Relaxed structures from a DFT study of N on O's site next to a vacancy of O in Al2O3 (R-3c)

They can include metastable forms, forms that only their symmetry keeps from distorting, and reference structures, such as a clean host or a free molecule. Many lattices were held, and may come from another functional. Learned potentials proposed many of the starting structures, and made any amorphous part.

A supercell with the defect (32 Al, 1 N and 46 O atoms, charge -1), relaxed in HSE06:
79
Lattice="4.7596 8.2438 0 9.5191 0 0 4.7596 -2.7479 -8.6642" pbc="T T T"
Al 9.524 -0.005 -8.43
Al 14.28 -0.009 -8.424
Al 11.889 4.127 -8.42
Al 16.658 4.111 -8.419
O 5.674 -1.394 -7.605
O 10.45 -1.378 -7.586
O 7.889 -0.113 -7.619
O 12.631 -0.114 -7.581
O 10.255 1.474 -7.587
O 14.98 1.508 -7.616
O 8.047 2.717 -7.572
O 12.814 2.755 -7.584
O 10.243 3.994 -7.587
O 15.001 4.019 -7.586
O 12.625 5.607 -7.575
O 17.387 5.599 -7.581
Al 7.087 1.326 -6.736
Al 11.9 1.381 -6.736
Al 9.53 5.465 -6.741
Al 14.274 5.504 -6.737
Al 11.904 -1.376 -6.254
Al 14.285 2.754 -6.257
Al 7.131 -1.345 -6.217
Al 9.457 2.635 -6.171
O 4.024 -1.507 -5.414
O 8.821 -1.483 -5.421
O 11.18 0.114 -5.42
N 6.46 0.15 -5.414
O 13.346 1.391 -5.417
O 11.177 2.632 -5.412
O 6.417 2.689 -5.422
O 8.793 4.219 -5.409
O 13.555 4.242 -5.414
O 10.974 5.473 -5.417
O 15.744 5.502 -5.413
Al 4.804 0.002 -4.623
Al 9.465 0.104 -4.645
Al 7.144 4.126 -4.573
Al 11.901 4.12 -4.577
Al 7.084 1.345 -4.102
Al 11.909 1.367 -4.093
Al 9.523 5.5 -4.095
Al 14.288 5.53 -4.091
O 3.305 -0.005 -3.256
O 7.86 2.846 -3.262
O 12.627 5.393 -3.253
O 8.085 0.018 -3.221
O 5.465 1.284 -3.21
O 10.264 1.274 -3.242
O 12.624 2.869 -3.248
O 5.679 4.136 -3.243
O 10.44 4.123 -3.245
O 7.87 5.38 -3.246
O 10.241 6.973 -3.227
O 15.016 6.992 -3.24
Al 9.511 2.746 -2.413
Al 4.752 2.761 -2.401
Al 7.139 6.874 -2.41
Al 11.9 6.878 -2.41
Al 4.755 0.007 -1.944
Al 9.527 -0.007 -1.944
Al 7.132 4.124 -1.928
Al 11.897 4.125 -1.924
O 1.656 -0.112 -1.084
O 6.411 -0.114 -1.083
O 4.027 1.485 -1.083
O 8.791 1.486 -1.086
O 6.221 2.75 -1.078
O 10.974 2.753 -1.082
O 4.036 4.017 -1.089
O 8.782 4.007 -1.094
O 6.412 5.606 -1.08
O 11.169 5.608 -1.083
O 8.594 6.873 -1.085
O 13.355 6.864 -1.074
Al 2.381 1.375 -0.225
Al 7.143 1.367 -0.242
Al 4.763 5.497 -0.209
Al 9.51 5.498 -0.247

A supercell with the defect (32 Al, 1 N and 46 O atoms, charge -1), relaxed in PBEsol:
79
Lattice="4.7596 8.2438 0 9.5191 0 0 4.7596 -2.7479 -8.6642" pbc="T T T"
Al 9.524 -0.007 -8.43
Al 14.281 -0.008 -8.42
Al 11.888 4.126 -8.418
Al 16.658 4.112 -8.419
O 5.675 -1.397 -7.605
O 10.451 -1.379 -7.587
O 7.889 -0.115 -7.618
O 12.63 -0.114 -7.58
O 10.254 1.473 -7.587
O 14.983 1.51 -7.615
O 8.048 2.717 -7.573
O 12.816 2.755 -7.584
O 10.242 3.989 -7.583
O 15.001 4.018 -7.587
O 12.623 5.608 -7.575
O 17.387 5.6 -7.581
Al 7.093 1.327 -6.734
Al 11.899 1.381 -6.737
Al 9.529 5.464 -6.741
Al 14.275 5.503 -6.738
Al 11.903 -1.376 -6.252
Al 14.286 2.752 -6.257
Al 7.13 -1.348 -6.219
Al 9.453 2.63 -6.167
O 4.024 -1.508 -5.413
O 8.82 -1.484 -5.423
N 6.46 0.148 -5.413
O 11.178 0.115 -5.42
O 13.345 1.39 -5.416
O 11.176 2.63 -5.412
O 6.421 2.687 -5.422
O 8.793 4.219 -5.408
O 13.557 4.242 -5.414
O 10.973 5.472 -5.417
O 15.743 5.502 -5.413
Al 9.457 0.109 -4.651
Al 4.804 0.002 -4.621
Al 7.143 4.128 -4.572
Al 11.901 4.119 -4.578
Al 7.087 1.348 -4.104
Al 11.908 1.366 -4.093
Al 9.524 5.5 -4.093
Al 14.288 5.531 -4.091
O 3.306 -0.005 -3.258
O 7.86 2.848 -3.261
O 12.627 5.392 -3.254
O 8.084 0.021 -3.22
O 5.465 1.283 -3.211
O 10.263 1.275 -3.242
O 12.623 2.869 -3.248
O 5.68 4.136 -3.244
O 10.441 4.124 -3.245
O 7.869 5.379 -3.245
O 10.238 6.974 -3.226
O 15.013 6.996 -3.244
Al 9.511 2.746 -2.412
Al 4.752 2.761 -2.403
Al 7.138 6.874 -2.412
Al 11.899 6.879 -2.413
Al 4.755 0.006 -1.942
Al 9.527 -0.006 -1.944
Al 7.132 4.124 -1.926
Al 11.897 4.126 -1.924
O 1.656 -0.113 -1.085
O 6.411 -0.115 -1.083
O 4.028 1.485 -1.084
O 8.793 1.487 -1.085
O 6.22 2.749 -1.078
O 10.974 2.753 -1.081
O 4.037 4.016 -1.09
O 8.783 4.006 -1.093
O 6.411 5.607 -1.08
O 11.17 5.61 -1.084
O 8.592 6.874 -1.084
O 13.354 6.865 -1.074
Al 2.381 1.374 -0.228
Al 7.144 1.367 -0.243
Al 4.762 5.497 -0.21
Al 9.51 5.499 -0.248

A supercell with the defect (32 Al, 1 N and 46 O atoms, charge -1), relaxed in RPBE:
79
Lattice="4.7596 8.2438 0 9.5191 0 0 4.7596 -2.7479 -8.6642" pbc="T T T"
Al 9.525 -0.007 -8.431
Al 14.281 -0.008 -8.42
Al 11.888 4.126 -8.418
Al 16.658 4.11 -8.418
O 5.671 -1.396 -7.602
O 10.447 -1.38 -7.588
O 7.892 -0.111 -7.615
O 12.632 -0.111 -7.58
O 10.252 1.467 -7.581
O 14.985 1.505 -7.613
O 8.044 2.715 -7.567
O 12.812 2.755 -7.583
O 10.245 3.994 -7.586
O 15.003 4.022 -7.586
O 12.626 5.605 -7.575
O 17.389 5.595 -7.58
Al 7.094 1.323 -6.73
Al 11.898 1.382 -6.736
Al 9.53 5.459 -6.741
Al 14.275 5.504 -6.738
Al 11.903 -1.374 -6.253
Al 14.287 2.752 -6.257
Al 7.129 -1.347 -6.218
Al 9.442 2.614 -6.153
O 4.023 -1.505 -5.413
O 8.818 -1.476 -5.424
N 6.462 0.146 -5.413
O 11.171 0.113 -5.42
O 13.349 1.389 -5.416
O 11.169 2.633 -5.412
O 6.42 2.689 -5.422
O 8.791 4.211 -5.408
O 13.554 4.239 -5.414
O 10.977 5.472 -5.417
O 15.747 5.503 -5.413
Al 9.444 0.126 -4.666
Al 4.807 0.003 -4.622
Al 7.143 4.129 -4.571
Al 11.901 4.118 -4.578
Al 7.088 1.349 -4.107
Al 11.907 1.364 -4.093
Al 9.524 5.5 -4.094
Al 14.289 5.536 -4.09
O 3.302 -0.005 -3.258
O 7.864 2.843 -3.264
O 12.629 5.397 -3.254
O 8.081 0.022 -3.225
O 5.468 1.287 -3.213
O 10.261 1.28 -3.248
O 12.625 2.866 -3.248
O 5.676 4.137 -3.245
O 10.437 4.125 -3.244
O 7.872 5.382 -3.245
O 10.242 6.97 -3.227
O 15.017 6.992 -3.24
Al 9.511 2.747 -2.412
Al 4.752 2.762 -2.404
Al 7.138 6.874 -2.411
Al 11.901 6.88 -2.413
Al 4.755 0.007 -1.943
Al 9.529 -0.008 -1.949
Al 7.132 4.124 -1.927
Al 11.898 4.127 -1.923
O 1.655 -0.107 -1.086
O 6.409 -0.112 -1.084
O 4.026 1.482 -1.084
O 8.792 1.482 -1.086
O 6.225 2.749 -1.078
O 10.979 2.752 -1.081
O 4.036 4.021 -1.088
O 8.781 4.009 -1.093
O 6.41 5.603 -1.078
O 11.168 5.606 -1.082
O 8.597 6.874 -1.084
O 13.358 6.865 -1.074
Al 2.381 1.374 -0.227
Al 7.145 1.366 -0.244
Al 4.764 5.498 -0.205
Al 9.51 5.498 -0.248

A supercell with the defect (32 Al, 1 N and 46 O atoms, charge -1), relaxed in r2SCAN:
79
Lattice="4.7596 8.2438 0 9.5191 0 0 4.7596 -2.7479 -8.6642" pbc="T T T"
Al 9.524 -0.006 -8.431
Al 14.281 -0.007 -8.424
Al 11.89 4.126 -8.421
Al 16.657 4.112 -8.42
O 5.673 -1.396 -7.606
O 10.449 -1.377 -7.586
O 7.889 -0.113 -7.62
O 12.632 -0.113 -7.58
O 10.255 1.473 -7.588
O 14.983 1.508 -7.615
O 8.047 2.719 -7.573
O 12.814 2.755 -7.584
O 10.244 3.994 -7.587
O 15.002 4.021 -7.587
O 12.626 5.606 -7.576
O 17.388 5.599 -7.581
Al 7.092 1.327 -6.73
Al 11.9 1.381 -6.734
Al 9.529 5.466 -6.739
Al 14.274 5.504 -6.736
Al 11.904 -1.376 -6.254
Al 14.285 2.753 -6.259
Al 7.131 -1.345 -6.22
Al 9.457 2.639 -6.178
O 4.023 -1.505 -5.413
O 8.819 -1.483 -5.422
N 6.457 0.147 -5.414
O 11.179 0.113 -5.419
O 13.347 1.39 -5.416
O 11.175 2.633 -5.413
O 6.415 2.69 -5.422
O 8.791 4.219 -5.41
O 13.554 4.241 -5.414
O 10.974 5.472 -5.418
O 15.745 5.502 -5.412
Al 4.805 0.003 -4.62
Al 9.464 0.1 -4.64
Al 7.143 4.126 -4.571
Al 11.9 4.119 -4.577
Al 7.087 1.344 -4.106
Al 11.909 1.367 -4.094
Al 9.523 5.5 -4.096
Al 14.287 5.529 -4.093
O 3.304 -0.004 -3.255
O 7.86 2.847 -3.26
O 12.627 5.394 -3.253
O 8.084 0.018 -3.22
O 5.467 1.284 -3.21
O 10.264 1.275 -3.242
O 12.625 2.868 -3.248
O 5.678 4.135 -3.243
O 10.439 4.123 -3.246
O 7.87 5.381 -3.246
O 10.24 6.971 -3.226
O 15.015 6.991 -3.241
Al 9.511 2.746 -2.41
Al 4.753 2.761 -2.401
Al 7.139 6.874 -2.409
Al 11.899 6.878 -2.409
Al 4.755 0.006 -1.944
Al 9.527 -0.006 -1.944
Al 7.132 4.124 -1.93
Al 11.897 4.125 -1.926
O 1.656 -0.111 -1.085
O 6.41 -0.113 -1.083
O 4.027 1.484 -1.083
O 8.791 1.486 -1.085
O 6.221 2.75 -1.078
O 10.975 2.752 -1.082
O 4.036 4.017 -1.09
O 8.782 4.009 -1.093
O 6.411 5.605 -1.08
O 11.169 5.608 -1.083
O 8.595 6.873 -1.084
O 13.356 6.865 -1.074
Al 2.381 1.374 -0.225
Al 7.143 1.368 -0.241
Al 4.763 5.497 -0.21
Al 9.511 5.498 -0.245
